Relaxed structures: P63/mmc Re(0001) on Pna21 LiB3O5(100)

17 cells of Re(0001) on 3 of LiB3O5(100), with [5-4-10] along [010]; the film is strained by +2.7% and −0.7% in the plane and −0.6% along its normal. The learned potential PET-MAD placed the film on the substrate, for up to three pairs of terminations. DFT then relaxed up to 6 Å on each side of the interface, with the rest of the substrate held and the rest of the film rigid, and the same atoms of each slab alone.

The interface (B90Li30O150Re102), relaxed in r2SCAN+rVV10:
372
Lattice="0 7.3279 0 -15.504 0 0 0 0 46.08" pbc="T T F"
O -11.824 0.762 6.658
O -6.656 0.762 6.658
O -1.488 0.762 6.658
B -12.09 2.059 7.125
B -6.922 2.059 7.125
B -1.754 2.059 7.125
B -12.535 7.091 7.232
B -7.367 7.091 7.232
B -2.199 7.091 7.232
O -11.249 3.017 7.348
O -6.081 3.017 7.348
O -0.913 3.017 7.348
O -11.92 5.865 7.492
O -6.753 5.865 7.492
O -1.585 5.865 7.492
O -13.442 2.289 7.561
O -8.274 2.289 7.561
O -3.106 2.289 7.561
O -13.794 7.278 7.749
O -8.626 7.278 7.749
O -3.458 7.278 7.749
Li -12.748 4.109 7.884
Li -7.58 4.109 7.884
Li -2.413 4.109 7.884
B -14.04 1.24 8.199
B -8.872 1.24 8.199
B -3.704 1.24 8.199
B -11.085 6.055 8.582
B -5.917 6.055 8.582
B -0.749 6.055 8.582
O -15.29 5.122 8.891
O -10.122 5.122 8.891
O -4.954 5.122 8.891
Li -10.44 3.164 9.014
Li -5.272 3.164 9.014
Li -0.104 3.164 9.014
O -11.242 7.159 9.329
O -6.074 7.159 9.329
O -0.906 7.159 9.329
O -14.706 1.462 9.352
O -9.539 1.462 9.352
O -4.37 1.462 9.352
O -13.245 4.605 9.791
O -8.077 4.605 9.791
O -2.909 4.605 9.791
B -14.27 5.503 9.759
B -9.102 5.503 9.759
B -3.934 5.503 9.759
B -15.319 0.372 10.133
B -10.151 0.372 10.133
B -4.983 0.372 10.133
O -14.316 6.656 10.472
O -9.148 6.656 10.472
O -3.98 6.656 10.472
O -11.722 2.988 10.633
O -6.554 2.988 10.633
O -1.386 2.988 10.633
B -12.649 4.081 11.013
B -7.481 4.081 11.013
B -2.313 4.081 11.013
B -11.713 1.84 11.349
B -6.545 1.84 11.349
B -1.377 1.84 11.349
O -10.698 0.922 11.363
O -5.53 0.922 11.363
O -0.362 0.922 11.363
O -11.894 5.173 11.666
O -6.726 5.173 11.666
O -1.558 5.173 11.666
O -13.702 3.636 11.922
O -8.534 3.636 11.922
O -3.366 3.636 11.922
Li -12.928 6.838 11.943
Li -7.76 6.838 11.943
Li -2.592 6.838 11.943
O -12.775 1.467 12.162
O -7.607 1.467 12.162
O -2.439 1.467 12.162
B -13.677 2.453 12.57
B -8.509 2.453 12.57
B -3.341 2.453 12.57
B -11.093 4.875 12.729
B -5.925 4.875 12.729
B -0.757 4.875 12.729
O -15.359 5.861 13.138
O -10.191 5.861 13.138
O -5.023 5.861 13.138
Li -10.344 0.49 13.356
Li -5.176 0.49 13.356
Li -0.008 0.49 13.356
O -11.118 3.692 13.377
O -5.95 3.692 13.377
O -0.782 3.692 13.377
O -14.478 2.155 13.633
O -9.31 2.155 13.633
O -4.142 2.155 13.633
B -14.286 5.494 13.943
B -9.118 5.494 13.943
B -3.95 5.494 13.943
O -13.271 6.413 13.939
O -8.103 6.413 13.939
O -2.935 6.413 13.939
B -15.231 3.248 14.29
B -10.063 3.248 14.29
B -4.895 3.248 14.29
O -14.281 4.335 14.649
O -9.113 4.335 14.649
O -3.945 4.335 14.649
O -11.697 0.671 14.801
O -6.529 0.671 14.801
O -1.361 0.671 14.801
B -12.647 6.912 15.16
B -7.479 6.912 15.16
B -2.311 6.912 15.16
B -11.702 1.83 15.508
B -6.534 1.83 15.508
B -1.366 1.83 15.508
O -10.688 2.749 15.512
O -5.519 2.749 15.512
O -0.351 2.749 15.512
O -11.894 5.818 15.817
O -6.726 5.818 15.817
O -1.558 5.818 15.817
O -13.702 0.028 16.073
O -8.534 0.028 16.073
O -3.366 0.028 16.073
Li -12.928 4.154 16.094
Li -7.76 4.154 16.094
Li -2.592 4.154 16.094
O -12.775 2.197 16.313
O -7.607 2.197 16.313
O -2.439 2.197 16.313
B -13.677 1.211 16.721
B -8.509 1.211 16.721
B -3.341 1.211 16.721
B -11.093 6.116 16.88
B -5.925 6.116 16.88
B -0.757 6.116 16.88
O -15.359 5.131 17.289
O -10.191 5.131 17.289
O -5.023 5.131 17.289
Li -10.344 3.174 17.507
Li -5.176 3.174 17.507
Li -0.008 3.174 17.507
O -11.118 7.3 17.528
O -5.95 7.3 17.528
O -0.782 7.3 17.528
O -14.478 1.51 17.784
O -9.31 1.51 17.784
O -4.142 1.51 17.784
O -13.271 4.579 18.09
O -8.103 4.579 18.09
O -2.935 4.579 18.09
B -14.286 5.498 18.094
B -9.118 5.498 18.094
B -3.95 5.498 18.094
B -15.231 0.416 18.441
B -10.063 0.416 18.441
B -4.895 0.416 18.441
O -14.281 6.657 18.8
O -9.113 6.657 18.8
O -3.945 6.657 18.8
O -11.697 2.993 18.953
O -6.529 2.993 18.953
O -1.361 2.993 18.953
B -12.647 4.08 19.311
B -7.479 4.08 19.311
B -2.311 4.08 19.311
O -10.688 0.915 19.663
O -5.519 0.915 19.663
O -0.351 0.915 19.663
B -11.702 1.834 19.659
B -6.534 1.834 19.659
B -1.366 1.834 19.659
O -11.894 5.173 19.968
O -6.726 5.173 19.968
O -1.558 5.173 19.968
O -13.702 3.636 20.224
O -8.534 3.636 20.224
O -3.366 3.636 20.224
Li -12.928 6.838 20.245
Li -7.76 6.838 20.245
Li -2.592 6.838 20.245
O -12.775 1.467 20.464
O -7.607 1.467 20.464
O -2.439 1.467 20.464
B -13.677 2.453 20.872
B -8.509 2.453 20.872
B -3.341 2.453 20.872
B -11.093 4.875 21.031
B -5.925 4.875 21.031
B -0.757 4.875 21.031
O -15.359 5.861 21.44
O -10.191 5.861 21.44
O -5.023 5.861 21.44
Li -10.344 0.49 21.658
Li -5.176 0.49 21.658
Li -0.008 0.49 21.658
O -11.118 3.692 21.679
O -5.95 3.692 21.679
O -0.782 3.692 21.679
O -9.322 2.141 21.912
O -14.477 2.156 21.936
O -4.139 2.181 21.952
B -9.113 5.433 22.212
B -14.279 5.459 22.247
O -8.013 6.247 22.168
B -3.988 5.502 22.309
O -13.193 6.289 22.252
O -2.955 6.404 22.333
B -15.251 3.244 22.596
B -10.09 3.211 22.581
B -4.949 3.253 22.606
O -14.316 4.319 22.981
O -9.163 4.3 22.96
O -4.042 4.354 23.04
O -6.586 0.62 23.051
O -11.626 0.498 23.191
O -1.409 0.699 23.23
B -7.548 6.876 23.391
B -12.613 6.769 23.516
B -2.453 7.026 23.568
B -6.648 1.784 23.746
O -5.704 2.761 23.749
O -10.705 2.643 23.773
O -0.344 2.758 23.821
B -11.647 1.675 23.852
B -1.395 1.891 23.879
O -8.728 0.027 24.093
O -3.586 0.335 24.223
Li -7.855 4.086 24.337
O -11.931 5.629 24.258
O -6.879 5.885 24.285
O -13.724 7.314 24.268
O -1.839 5.94 24.408
Li -13.026 4.034 24.48
O -7.737 2.092 24.562
O -2.426 2.328 24.715
Li -2.895 4.266 24.688
O -12.625 1.997 24.812
B -8.62 1.085 24.909
B -3.522 1.489 24.921
B -13.675 1.095 25.014
B -11.167 5.634 25.39
B -6.309 6.291 25.449
B -1.19 6.038 25.592
Li -15.407 3.176 25.712
O -4.478 1.913 25.842
O -10.377 4.54 25.786
O -6.282 0.273 25.892
O -14.648 1.437 25.947
Li -10.71 2.659 25.908
Li -6.107 3.377 25.956
O -9.409 1.141 26.056
O -0.435 4.96 26.098
O -5.605 5.33 26.18
O -11.108 6.762 26.191
O -8.058 3.884 26.306
O -13.64 4.255 26.286
O -1.044 7.255 26.256
B -5.065 0.773 26.506
B -9.094 4.761 26.516
O -3.233 4.877 26.472
O -8.762 6.167 26.457
O -14.22 6.584 26.543
B -14.567 5.208 26.626
O -4.029 7.118 26.568
B -15.203 0.3 26.671
B -4.285 5.717 26.691
B -9.794 7.17 26.658
Re -7.77 3.392 28.431
Re -9.539 1.311 28.521
Re -13.245 4.159 28.473
Re -4.05 0.22 28.64
Re -6.811 0.745 28.559
Re -12.291 1.664 28.638
Re -15.013 2.03 28.579
Re -2.269 2.413 28.649
Re -4.988 2.822 28.621
Re -10.548 3.868 28.579
Re -0.504 4.606 28.588
Re -3.177 4.923 28.598
Re -5.934 5.422 28.606
Re -8.638 6.018 28.613
Re -11.414 6.44 28.558
Re -1.37 7.2 28.599
Re -14.081 6.774 28.651
Re -8.062 1.774 30.617
Re -6.269 3.892 30.64
Re -8.963 4.358 30.624
Re -11.738 4.806 30.647
Re -14.458 5.184 30.648
Re -9.903 6.973 30.644
Re -12.641 0.045 30.708
Re -15.376 0.46 30.679
Re -2.609 0.858 30.716
Re -5.347 1.299 30.68
Re -10.791 2.23 30.654
Re -13.539 2.645 30.664
Re -0.77 3.035 30.666
Re -3.51 3.447 30.712
Re -1.696 5.615 30.687
Re -4.431 6.023 30.681
Re -7.16 6.495 30.682
Re -4.067 0.312 32.971
Re -6.808 0.747 32.967
Re -9.534 1.192 32.958
Re -12.262 1.615 32.962
Re -15.005 2.039 32.968
Re -2.23 2.464 32.974
Re -4.984 2.901 32.971
Re -7.717 3.337 32.959
Re -10.44 3.778 32.957
Re -13.177 4.198 32.968
Re -0.404 4.623 32.965
Re -3.149 5.051 32.974
Re -5.894 5.484 32.969
Re -8.628 5.924 32.952
Re -11.348 6.354 32.962
Re -14.091 6.777 32.963
Re -1.318 7.203 32.976
Re -12.619 0.036 35.113
Re -15.355 0.467 35.113
Re -2.587 0.898 35.113
Re -5.323 1.329 35.113
Re -8.059 1.76 35.113
Re -10.795 2.191 35.113
Re -13.531 2.622 35.113
Re -0.763 3.053 35.113
Re -3.499 3.484 35.113
Re -6.235 3.915 35.113
Re -8.971 4.346 35.113
Re -11.707 4.777 35.113
Re -14.443 5.208 35.113
Re -1.675 5.639 35.113
Re -4.411 6.07 35.113
Re -7.147 6.501 35.113
Re -9.883 6.933 35.113
Re -4.091 0.317 37.365
Re -6.827 0.748 37.365
Re -9.563 1.179 37.365
Re -12.299 1.61 37.365
Re -15.035 2.041 37.365
Re -2.267 2.472 37.365
Re -5.003 2.903 37.365
Re -7.739 3.334 37.365
Re -10.475 3.765 37.365
Re -13.211 4.196 37.365
Re -0.443 4.628 37.365
Re -3.179 5.059 37.365
Re -5.915 5.49 37.365
Re -8.651 5.921 37.365
Re -11.387 6.352 37.365
Re -14.123 6.783 37.365
Re -1.355 7.214 37.365
Re -12.622 0.037 39.46
Re -15.358 0.468 39.46
Re -2.59 0.899 39.46
Re -5.326 1.33 39.46
Re -8.062 1.761 39.46
Re -10.798 2.192 39.46
Re -13.534 2.623 39.46
Re -0.766 3.054 39.46
Re -3.502 3.486 39.46
Re -6.238 3.917 39.46
Re -8.974 4.348 39.46
Re -11.71 4.779 39.46
Re -14.446 5.21 39.46
Re -1.678 5.641 39.46
Re -4.414 6.072 39.46
Re -7.15 6.503 39.46
Re -9.886 6.934 39.46

The strained slab of P63/mmc Re(0001) alone (Re102), relaxed in r2SCAN+rVV10:
102
Lattice="0 7.3279 0 -15.504 0 0 0 0 24" pbc="T T F"
Re -4.091 0.302 6.567
Re -6.827 0.733 6.567
Re -9.563 1.164 6.567
Re -12.299 1.595 6.567
Re -15.035 2.027 6.567
Re -2.267 2.458 6.567
Re -5.003 2.889 6.567
Re -7.739 3.32 6.567
Re -10.475 3.751 6.567
Re -13.211 4.182 6.567
Re -0.443 4.613 6.567
Re -3.179 5.044 6.567
Re -5.915 5.475 6.567
Re -8.651 5.906 6.567
Re -11.387 6.337 6.567
Re -14.123 6.768 6.567
Re -1.355 7.199 6.567
Re -12.624 0.016 8.645
Re -15.36 0.447 8.645
Re -2.592 0.878 8.645
Re -5.328 1.309 8.645
Re -8.064 1.74 8.645
Re -10.8 2.171 8.645
Re -13.536 2.602 8.645
Re -0.768 3.033 8.645
Re -3.504 3.464 8.645
Re -6.24 3.895 8.645
Re -8.976 4.326 8.645
Re -11.712 4.757 8.645
Re -14.448 5.188 8.645
Re -1.68 5.62 8.645
Re -4.416 6.051 8.645
Re -7.152 6.482 8.645
Re -9.888 6.913 8.645
Re -4.053 0.303 10.943
Re -6.789 0.734 10.943
Re -9.525 1.165 10.943
Re -12.261 1.596 10.943
Re -14.997 2.027 10.943
Re -2.229 2.458 10.943
Re -4.965 2.889 10.943
Re -7.701 3.32 10.943
Re -10.437 3.751 10.943
Re -13.173 4.182 10.943
Re -0.405 4.613 10.943
Re -3.141 5.044 10.943
Re -5.877 5.475 10.943
Re -8.613 5.906 10.943
Re -11.349 6.337 10.943
Re -14.085 6.768 10.943
Re -1.317 7.199 10.943
Re -12.601 0.018 13.095
Re -15.337 0.449 13.095
Re -2.569 0.881 13.095
Re -5.305 1.312 13.095
Re -8.041 1.743 13.095
Re -10.777 2.174 13.095
Re -13.513 2.605 13.095
Re -0.745 3.036 13.095
Re -3.481 3.467 13.095
Re -6.217 3.898 13.095
Re -8.953 4.329 13.095
Re -11.689 4.76 13.095
Re -14.425 5.191 13.095
Re -1.657 5.622 13.095
Re -4.393 6.053 13.095
Re -7.129 6.484 13.095
Re -9.865 6.915 13.095
Re -4.074 0.3 15.347
Re -6.81 0.731 15.347
Re -9.546 1.162 15.347
Re -12.282 1.593 15.347
Re -15.018 2.024 15.347
Re -2.25 2.455 15.347
Re -4.986 2.886 15.347
Re -7.722 3.317 15.347
Re -10.458 3.748 15.347
Re -13.194 4.179 15.347
Re -0.426 4.61 15.347
Re -3.162 5.041 15.347
Re -5.898 5.472 15.347
Re -8.634 5.903 15.347
Re -11.37 6.334 15.347
Re -14.106 6.765 15.347
Re -1.338 7.197 15.347
Re -12.604 0.02 17.442
Re -15.34 0.451 17.442
Re -2.572 0.882 17.442
Re -5.308 1.313 17.442
Re -8.044 1.744 17.442
Re -10.78 2.175 17.442
Re -13.516 2.606 17.442
Re -0.748 3.037 17.442
Re -3.484 3.468 17.442
Re -6.22 3.899 17.442
Re -8.956 4.33 17.442
Re -11.692 4.761 17.442
Re -14.428 5.192 17.442
Re -1.66 5.623 17.442
Re -4.396 6.054 17.442
Re -7.132 6.486 17.442
Re -9.868 6.917 17.442

The interface (B90Li30O150Re102), relaxed in r2SCAN+rVV10:
372
Lattice="0 7.3279 0 -15.504 0 0 0 0 50.4" pbc="T T F"
O -11.714 5.808 7.456
O -6.546 5.808 7.456
O -1.378 5.808 7.456
Li -13.171 4.88 7.682
Li -8.003 4.88 7.682
Li -2.835 4.88 7.682
B -10.887 6.177 8.362
B -5.719 6.177 8.362
B -0.551 6.177 8.362
O -14.758 5.587 8.537
O -9.59 5.587 8.537
O -4.422 5.587 8.537
O -11.155 7.164 9.369
O -5.987 7.164 9.369
O -0.819 7.164 9.369
B -14.121 5.574 9.749
B -8.953 5.574 9.749
B -3.785 5.574 9.749
O -13.197 4.622 9.923
O -8.029 4.622 9.923
O -2.861 4.622 9.923
B -10.395 7.316 10.467
B -5.227 7.316 10.467
B -0.059 7.316 10.467
O -14.419 6.553 10.702
O -9.251 6.553 10.702
O -4.083 6.553 10.702
O -11.707 3.004 10.816
O -6.54 3.004 10.816
O -1.371 3.004 10.816
B -12.63 4.096 11.145
B -7.462 4.096 11.145
B -2.294 4.096 11.145
O -10.734 0.892 11.449
O -5.566 0.892 11.449
O -0.398 0.892 11.449
B -11.774 1.834 11.429
B -6.606 1.834 11.429
B -1.438 1.834 11.429
O -11.875 5.192 11.829
O -6.707 5.192 11.829
O -1.539 5.192 11.829
O -13.689 3.664 12.072
O -8.521 3.664 12.072
O -3.353 3.664 12.072
O -12.85 1.442 12.223
O -7.682 1.442 12.223
O -2.514 1.442 12.223
Li -13.042 6.777 12.155
Li -7.874 6.777 12.155
Li -2.706 6.777 12.155
B -13.698 2.467 12.681
B -8.53 2.467 12.681
B -3.362 2.467 12.681
B -11.083 4.878 12.887
B -5.915 4.878 12.887
B -0.747 4.878 12.887
O -15.354 5.87 13.302
O -10.186 5.87 13.302
O -5.018 5.87 13.302
Li -10.34 0.508 13.543
Li -5.172 0.508 13.543
Li -0.004 0.508 13.543
O -11.114 3.704 13.544
O -5.946 3.704 13.544
O -0.778 3.704 13.544
O -14.482 2.164 13.762
O -9.314 2.164 13.762
O -4.146 2.164 13.762
B -14.286 5.494 14.099
B -9.118 5.494 14.099
B -3.95 5.494 14.099
O -13.271 6.413 14.095
O -8.103 6.413 14.095
O -2.935 6.413 14.095
B -15.231 3.248 14.446
B -10.063 3.248 14.446
B -4.895 3.248 14.446
O -14.281 4.335 14.805
O -9.113 4.335 14.805
O -3.945 4.335 14.805
O -11.697 0.671 14.958
O -6.529 0.671 14.958
O -1.361 0.671 14.958
B -12.647 6.912 15.316
B -7.479 6.912 15.316
B -2.311 6.912 15.316
B -11.702 1.83 15.664
B -6.534 1.83 15.664
B -1.366 1.83 15.664
O -10.688 2.749 15.668
O -5.519 2.749 15.668
O -0.351 2.749 15.668
O -11.894 5.818 15.973
O -6.726 5.818 15.973
O -1.558 5.818 15.973
O -13.702 0.028 16.229
O -8.534 0.028 16.229
O -3.366 0.028 16.229
Li -12.928 4.154 16.251
Li -7.76 4.154 16.251
Li -2.592 4.154 16.251
O -12.775 2.197 16.469
O -7.607 2.197 16.469
O -2.439 2.197 16.469
B -13.677 1.211 16.878
B -8.509 1.211 16.878
B -3.341 1.211 16.878
B -11.093 6.116 17.036
B -5.925 6.116 17.036
B -0.757 6.116 17.036
O -15.359 5.131 17.445
O -10.191 5.131 17.445
O -5.023 5.131 17.445
Li -10.344 3.174 17.663
Li -5.176 3.174 17.663
Li -0.008 3.174 17.663
O -11.118 7.3 17.684
O -5.95 7.3 17.684
O -0.782 7.3 17.684
O -14.478 1.51 17.94
O -9.31 1.51 17.94
O -4.142 1.51 17.94
O -13.271 4.579 18.246
O -8.103 4.579 18.246
O -2.935 4.579 18.246
B -14.286 5.498 18.25
B -9.118 5.498 18.25
B -3.95 5.498 18.25
B -15.231 0.416 18.597
B -10.063 0.416 18.597
B -4.895 0.416 18.597
O -14.281 6.657 18.956
O -9.113 6.657 18.956
O -3.945 6.657 18.956
O -11.697 2.993 19.109
O -6.529 2.993 19.109
O -1.361 2.993 19.109
B -12.647 4.08 19.468
B -7.479 4.08 19.468
B -2.311 4.08 19.468
O -10.688 0.915 19.819
O -5.519 0.915 19.819
O -0.351 0.915 19.819
B -11.702 1.834 19.815
B -6.534 1.834 19.815
B -1.366 1.834 19.815
O -11.894 5.173 20.124
O -6.726 5.173 20.124
O -1.558 5.173 20.124
O -13.702 3.636 20.381
O -8.534 3.636 20.381
O -3.366 3.636 20.381
Li -12.928 6.838 20.402
Li -7.76 6.838 20.402
Li -2.592 6.838 20.402
O -12.775 1.467 20.62
O -7.607 1.467 20.62
O -2.439 1.467 20.62
B -13.677 2.453 21.029
B -8.509 2.453 21.029
B -3.341 2.453 21.029
B -11.093 4.875 21.187
B -5.925 4.875 21.187
B -0.757 4.875 21.187
O -15.359 5.861 21.596
O -10.191 5.861 21.596
O -5.023 5.861 21.596
Li -10.344 0.49 21.814
Li -5.176 0.49 21.814
Li -0.008 0.49 21.814
O -11.118 3.692 21.835
O -5.95 3.692 21.835
O -0.782 3.692 21.835
O -14.478 2.155 22.091
O -9.31 2.155 22.091
O -4.142 2.155 22.091
B -14.286 5.494 22.401
B -9.118 5.494 22.401
B -3.95 5.494 22.401
O -13.271 6.413 22.397
O -8.103 6.413 22.397
O -2.935 6.413 22.397
B -15.231 3.248 22.748
B -10.063 3.248 22.748
B -4.895 3.248 22.748
O -14.281 4.335 23.107
O -9.113 4.335 23.107
O -3.945 4.335 23.107
O -11.697 0.671 23.26
O -6.529 0.671 23.26
O -1.361 0.671 23.26
B -12.647 6.912 23.619
B -7.479 6.912 23.619
B -2.311 6.912 23.619
B -11.702 1.83 23.966
B -6.534 1.83 23.966
B -1.366 1.83 23.966
O -10.688 2.749 23.97
O -5.519 2.749 23.97
O -0.351 2.749 23.97
O -6.701 5.796 24.24
O -1.511 5.766 24.215
O -11.859 5.828 24.272
O -13.687 0.022 24.549
O -8.514 0.026 24.545
Li -12.915 4.189 24.532
Li -7.778 4.178 24.522
Li -2.564 4.163 24.482
O -3.333 0.001 24.568
O -12.755 2.186 24.822
O -7.604 2.206 24.765
O -2.435 2.189 24.788
B -13.667 1.194 25.225
B -8.516 1.224 25.176
B -3.336 1.198 25.198
B -0.674 6.049 25.259
B -11.062 6.148 25.346
B -5.902 6.1 25.302
O -15.251 5.088 25.744
O -10.113 5.181 25.746
O -4.99 5.131 25.771
O -0.731 7.26 25.82
Li -5.259 3.149 25.927
O -5.948 7.306 25.886
Li -0.07 3.124 26.028
Li -10.418 3.192 25.976
O -11.13 7.326 25.985
O -4.167 1.522 26.233
O -9.336 1.563 26.203
O -14.508 1.492 26.267
O -13.076 4.744 26.624
O -7.969 4.743 26.557
O -2.837 4.723 26.588
B -14.24 5.529 26.624
B -9.084 5.603 26.581
B -3.959 5.564 26.606
B -15.341 0.391 26.846
B -4.997 0.444 26.866
B -10.126 0.502 26.927
O -14.41 6.656 27.337
O -9.136 6.732 27.287
O -4.046 6.701 27.312
O -6.563 3.022 27.399
O -1.495 2.959 27.469
O -11.436 3.271 27.65
B -2.589 3.806 27.596
B -12.67 3.859 27.643
B -7.561 3.968 27.63
O -0.653 0.782 27.978
O -5.677 0.9 28.049
O -10.639 0.985 28.141
B -1.513 1.774 28.244
B -6.621 1.862 28.211
O -13.663 3.568 28.521
O -3.463 3.735 28.605
B -11.031 2.224 28.726
O -8.177 4.081 28.808
O -7.695 1.72 29.049
Li -9.042 0.13 29.137
Li -4.103 0.127 29.229
O -2.5 1.62 29.196
Li -14.893 7.299 29.305
B -13.493 2.476 29.373
B -8.504 2.878 29.543
O -12.191 2.046 29.616
O -9.907 2.696 29.58
B -3.416 2.687 29.574
O -14.569 1.771 29.735
O -4.652 2.316 30.091
Re -9.536 2.729 31.723
Re -7.656 0.544 31.848
Re -4.898 0.977 31.825
Re -14.929 1.828 31.781
Re -4.005 3.566 31.788
Re -10.392 0.083 31.905
Re -2.151 1.375 31.875
Re -12.196 2.247 31.878
Re -6.794 3.17 31.888
Re -1.271 4.02 31.88
Re -14.06 4.454 31.88
Re -11.326 4.88 31.891
Re -8.567 5.301 31.874
Re -5.835 5.74 31.867
Re -3.113 6.122 31.893
Re -0.392 6.537 31.902
Re -13.118 6.996 31.91
Re -0.693 0.842 33.946
Re -10.712 1.7 33.941
Re -8.005 2.13 33.922
Re -5.235 2.551 33.926
Re -2.523 2.986 33.927
Re -15.278 3.406 33.942
Re -9.797 4.26 33.928
Re -7.066 4.703 33.949
Re -4.334 5.14 33.945
Re -6.157 7.292 33.941
Re -3.422 0.396 33.95
Re -13.473 1.278 33.955
Re -12.547 3.839 33.954
Re -1.585 5.56 33.976
Re -14.357 5.998 33.963
Re -11.616 6.419 33.983
Re -8.871 6.856 33.951
Re -7.62 0.548 36.249
Re -4.887 0.971 36.248
Re -2.152 1.409 36.242
Re -12.18 2.267 36.244
Re -6.707 3.125 36.234
Re -3.974 3.562 36.248
Re -11.267 4.846 36.248
Re -8.538 5.294 36.248
Re -10.359 0.115 36.251
Re -14.921 1.837 36.253
Re -9.442 2.703 36.259
Re -1.24 3.984 36.254
Re -14.006 4.423 36.254
Re -5.801 5.712 36.251
Re -3.062 6.15 36.255
Re -0.327 6.579 36.255
Re -13.095 7.008 36.261
Re -3.402 0.395 38.399
Re -0.666 0.826 38.399
Re -13.434 1.257 38.399
Re -10.698 1.688 38.399
Re -7.962 2.119 38.399
Re -5.226 2.55 38.399
Re -2.49 2.981 38.399
Re -15.258 3.412 38.399
Re -12.522 3.843 38.399
Re -9.786 4.274 38.399
Re -7.05 4.705 38.399
Re -4.314 5.136 38.399
Re -1.578 5.567 38.399
Re -14.346 5.998 38.399
Re -11.61 6.43 38.399
Re -8.874 6.861 38.399
Re -6.138 7.292 38.399
Re -10.378 0.114 40.651
Re -7.642 0.545 40.651
Re -4.906 0.976 40.651
Re -2.17 1.407 40.651
Re -14.938 1.838 40.651
Re -12.202 2.269 40.651
Re -9.466 2.7 40.651
Re -6.73 3.131 40.651
Re -3.994 3.562 40.651
Re -1.258 3.993 40.651
Re -14.026 4.424 40.651
Re -11.29 4.855 40.651
Re -8.554 5.286 40.651
Re -5.818 5.717 40.651
Re -3.082 6.148 40.651
Re -0.346 6.579 40.651
Re -13.114 7.01 40.651
Re -3.405 0.394 42.746
Re -0.669 0.825 42.746
Re -13.437 1.256 42.746
Re -10.701 1.687 42.746
Re -7.965 2.118 42.746
Re -5.229 2.549 42.746
Re -2.493 2.98 42.746
Re -15.261 3.411 42.746
Re -12.525 3.842 42.746
Re -9.789 4.273 42.746
Re -7.053 4.704 42.746
Re -4.317 5.135 42.746
Re -1.581 5.566 42.746
Re -14.349 5.997 42.746
Re -11.613 6.428 42.746
Re -8.877 6.859 42.746
Re -6.141 7.29 42.746
